Relaxed crystal structures

MgCdS2 (P3m1), relaxed in r2SCAN+rVV10:
{"group": "P3m1", "cell": {"a": 4.075, "c": 13.19}, "sites": [["Cd", "1b", "1/3", "2/3", 0], ["S", "1b", "1/3", "2/3", 0.1922], ["Cd", "1c", "2/3", "1/3", 0.2596], ["S", "1c", "2/3", "1/3", 0.4522], ["Mg", "1b", "1/3", "2/3", 0.507], ["S", "1b", "1/3", "2/3", 0.6921], ["Mg", "1c", "2/3", "1/3", 0.7473], ["S", "1c", "2/3", "1/3", 0.9325]]}

MgCdS2 (P3m1), relaxed in r2SCAN+rVV10:
{"group": "P3m1", "cell": {"a": 4.077, "c": 39.53}, "sites": [["Cd", "1b", "1/3", "2/3", 0], ["S", "1b", "1/3", "2/3", 0.0641], ["Cd", "1c", "2/3", "1/3", 0.0863], ["S", "1c", "2/3", "1/3", 0.1505], ["Cd", "1b", "1/3", "2/3", 0.1727], ["S", "1b", "1/3", "2/3", 0.2369], ["Cd", "1c", "2/3", "1/3", 0.2591], ["S", "1c", "2/3", "1/3", 0.3233], ["Cd", "1b", "1/3", "2/3", 0.3455], ["S", "1b", "1/3", "2/3", 0.4097], ["Cd", "1c", "2/3", "1/3", 0.4321], ["S", "1c", "2/3", "1/3", 0.4964], ["Mg", "1b", "1/3", "2/3", 0.5146], ["S", "1b", "1/3", "2/3", 0.5764], ["Mg", "1c", "2/3", "1/3", 0.5949], ["S", "1c", "2/3", "1/3", 0.6566], ["Mg", "1b", "1/3", "2/3", 0.6751], ["S", "1b", "1/3", "2/3", 0.7369], ["Mg", "1c", "2/3", "1/3", 0.7554], ["S", "1c", "2/3", "1/3", 0.8172], ["Mg", "1b", "1/3", "2/3", 0.8357], ["S", "1b", "1/3", "2/3", 0.8974], ["Mg", "1c", "2/3", "1/3", 0.9157], ["S", "1c", "2/3", "1/3", 0.9776]]}

MgCdS2 (P3m1), relaxed in r2SCAN+rVV10:
{"group": "P3m1", "cell": {"a": 4.077, "c": 26.357}, "sites": [["Cd", "1b", "1/3", "2/3", 0], ["S", "1b", "1/3", "2/3", 0.0962], ["Cd", "1c", "2/3", "1/3", 0.1295], ["S", "1c", "2/3", "1/3", 0.2258], ["Cd", "1b", "1/3", "2/3", 0.2591], ["S", "1b", "1/3", "2/3", 0.3554], ["Cd", "1c", "2/3", "1/3", 0.389], ["S", "1c", "2/3", "1/3", 0.4855], ["Mg", "1b", "1/3", "2/3", 0.5128], ["S", "1b", "1/3", "2/3", 0.6055], ["Mg", "1c", "2/3", "1/3", 0.6332], ["S", "1c", "2/3", "1/3", 0.7259], ["Mg", "1b", "1/3", "2/3", 0.7536], ["S", "1b", "1/3", "2/3", 0.8462], ["Mg", "1c", "2/3", "1/3", 0.8736], ["S", "1c", "2/3", "1/3", 0.9663]]}

MgCdS2 (P3m1), relaxed in r2SCAN+rVV10:
{"group": "P3m1", "cell": {"a": 4.078, "c": 32.942}, "sites": [["Cd", "1b", "1/3", "2/3", 0], ["S", "1b", "1/3", "2/3", 0.077], ["Cd", "1c", "2/3", "1/3", 0.1036], ["S", "1c", "2/3", "1/3", 0.1806], ["Cd", "1b", "1/3", "2/3", 0.2073], ["S", "1b", "1/3", "2/3", 0.2843], ["Cd", "1c", "2/3", "1/3", 0.3109], ["S", "1c", "2/3", "1/3", 0.388], ["Cd", "1b", "1/3", "2/3", 0.4148], ["S", "1b", "1/3", "2/3", 0.492], ["Mg", "1c", "2/3", "1/3", 0.5138], ["S", "1c", "2/3", "1/3", 0.588], ["Mg", "1b", "1/3", "2/3", 0.6101], ["S", "1b", "1/3", "2/3", 0.6843], ["Mg", "1c", "2/3", "1/3", 0.7065], ["S", "1c", "2/3", "1/3", 0.7806], ["Mg", "1b", "1/3", "2/3", 0.8028], ["S", "1b", "1/3", "2/3", 0.8769], ["Mg", "1c", "2/3", "1/3", 0.8989], ["S", "1c", "2/3", "1/3", 0.9731]]}
